Relaxed surfaces of Cu4S10Zn5Co (R3m)

Miller indices refer to the conventional cell with roughly a = 3.8 Å, c = 91.3 Å. A slab's termination, or an adsorbate's site, needn't be the most stable one. Unless it was free, the lattice is the bulk crystal's, which may come from another functional.

A (0001) slab (4 Co, 16 Cu, 40 S and 20 Zn atoms), relaxed in r2SCAN with the first 48 atoms held:
80
Lattice="6.4832 0 0 0 7.4957 0 0 0 42.2635" pbc="T T F"
Zn 2.168 0.004 13.183
Zn 5.41 1.87 13.183
Zn 2.168 3.752 13.183
Zn 5.41 5.618 13.183
S 3.248 1.879 14.004
S 0.006 3.742 14.004
S 3.248 5.627 14.004
S 0.006 7.49 14.004
Co 3.254 1.882 16.292
Co 0.012 3.74 16.292
Co 3.254 5.63 16.292
Co 0.012 7.488 16.292
S 4.324 0.003 17.03
S 1.082 1.871 17.03
S 4.324 3.751 17.03
S 1.082 5.619 17.03
Zn 1.076 1.876 19.363
Zn 4.317 3.746 19.363
Zn 1.076 5.624 19.363
Zn 4.317 7.493 19.363
S 2.155 0.002 20.179
S 5.397 1.872 20.179
S 2.155 3.749 20.179
S 5.397 5.62 20.179
Zn 2.155 0 22.51
Zn 5.397 1.874 22.51
Zn 2.155 3.748 22.51
Zn 5.397 5.621 22.51
S 6.476 0 23.321
S 3.235 1.874 23.321
S 6.476 3.748 23.321
S 3.235 5.622 23.321
Zn 6.476 0 25.657
Zn 3.235 1.874 25.657
Zn 6.476 3.748 25.657
Zn 3.235 5.622 25.657
S 4.314 0 26.461
S 1.072 1.874 26.461
S 4.314 3.748 26.461
S 1.072 5.622 26.461
Cu 4.311 0 28.742
Cu 1.069 1.874 28.742
Cu 4.311 3.748 28.742
Cu 1.069 5.622 28.742
S 2.149 0 29.419
S 5.391 1.874 29.419
S 2.149 3.748 29.419
S 5.391 5.622 29.419
Cu 0.012 0.001 7.512
Cu 3.253 1.873 7.512
Cu 0.012 3.749 7.512
Cu 3.253 5.621 7.512
S 4.333 -0.001 7.665
S 1.091 1.875 7.665
S 4.333 3.747 7.665
S 1.091 5.623 7.665
Zn 1.09 1.876 10.025
Zn 4.331 3.746 10.025
Zn 1.09 5.624 10.025
Zn 4.331 7.494 10.025
S 2.169 0.002 10.853
S 5.411 1.872 10.853
S 2.169 3.75 10.853
S 5.411 5.62 10.853
Cu 2.148 0 31.646
Cu 5.39 1.874 31.646
Cu 2.148 3.748 31.646
Cu 5.39 5.622 31.646
S 6.469 0 32.317
S 3.227 1.874 32.317
S 6.469 3.748 32.317
S 3.227 5.622 32.317
Cu 6.474 0 34.593
Cu 3.233 1.874 34.593
Cu 6.474 3.748 34.593
Cu 3.233 5.622 34.593
S 4.312 0 35.113
S 1.071 1.874 35.113
S 4.312 3.748 35.113
S 1.071 5.622 35.113

A (0001) slab (4 Co, 16 Cu, 40 S and 20 Zn atoms), relaxed in r2SCAN with the first 48 atoms held:
80
Lattice="6.4832 0 0 0 7.4957 0 0 0 42.2938" pbc="T T F"
Zn 5.409 1.876 12.949
Zn 2.167 3.746 12.949
Zn 5.409 5.624 12.949
Zn 2.167 7.494 12.949
S 0.005 0.002 13.774
S 3.246 1.872 13.774
S 0.005 3.75 13.774
S 3.246 5.62 13.774
Zn 0.004 0.004 16.1
Zn 3.246 1.87 16.1
Zn 0.004 3.752 16.1
Zn 3.246 5.618 16.1
S 1.084 1.879 16.922
S 4.325 3.742 16.922
S 1.084 5.627 16.922
S 4.325 7.49 16.922
Co 1.09 1.882 19.21
Co 4.332 3.74 19.21
Co 1.09 5.63 19.21
Co 4.332 7.488 19.21
S 2.16 0.003 19.947
S 5.402 1.871 19.947
S 2.16 3.751 19.947
S 5.402 5.619 19.947
Zn 5.395 1.876 22.281
Zn 2.153 3.746 22.281
Zn 5.395 5.624 22.281
Zn 2.153 7.493 22.281
S 6.475 0.002 23.096
S 3.233 1.872 23.096
S 6.475 3.749 23.096
S 3.233 5.62 23.096
Zn 6.475 0 25.427
Zn 3.233 1.874 25.427
Zn 6.475 3.748 25.427
Zn 3.233 5.621 25.427
S 4.312 0 26.239
S 1.071 1.874 26.239
S 4.312 3.748 26.239
S 1.071 5.622 26.239
Zn 4.312 0 28.575
Zn 1.071 1.874 28.575
Zn 4.312 3.748 28.575
Zn 1.071 5.622 28.575
S 2.15 0 29.378
S 5.391 1.874 29.378
S 2.15 3.748 29.378
S 5.391 5.622 29.378
Cu 0.005 0 7.404
Cu 3.247 1.874 7.404
Cu 0.005 3.748 7.404
Cu 3.247 5.622 7.404
S 4.325 0 7.555
S 1.083 1.874 7.555
S 4.325 3.748 7.555
S 1.083 5.622 7.555
Cu 4.326 0.001 9.916
Cu 1.085 1.873 9.916
Cu 4.326 3.749 9.916
Cu 1.085 5.621 9.916
S 2.165 -0.001 10.638
S 5.406 1.875 10.638
S 2.165 3.747 10.638
S 5.406 5.622 10.638
Cu 2.153 0 31.645
Cu 5.395 1.874 31.645
Cu 2.153 3.748 31.645
Cu 5.395 5.622 31.645
S 6.473 0 32.341
S 3.232 1.874 32.341
S 6.473 3.748 32.341
S 3.232 5.622 32.341
Cu 6.482 0 34.596
Cu 3.24 1.874 34.596
Cu 6.482 3.748 34.596
Cu 3.24 5.622 34.596
S 4.32 0 35.123
S 1.079 1.874 35.123
S 4.32 3.748 35.123
S 1.079 5.622 35.123
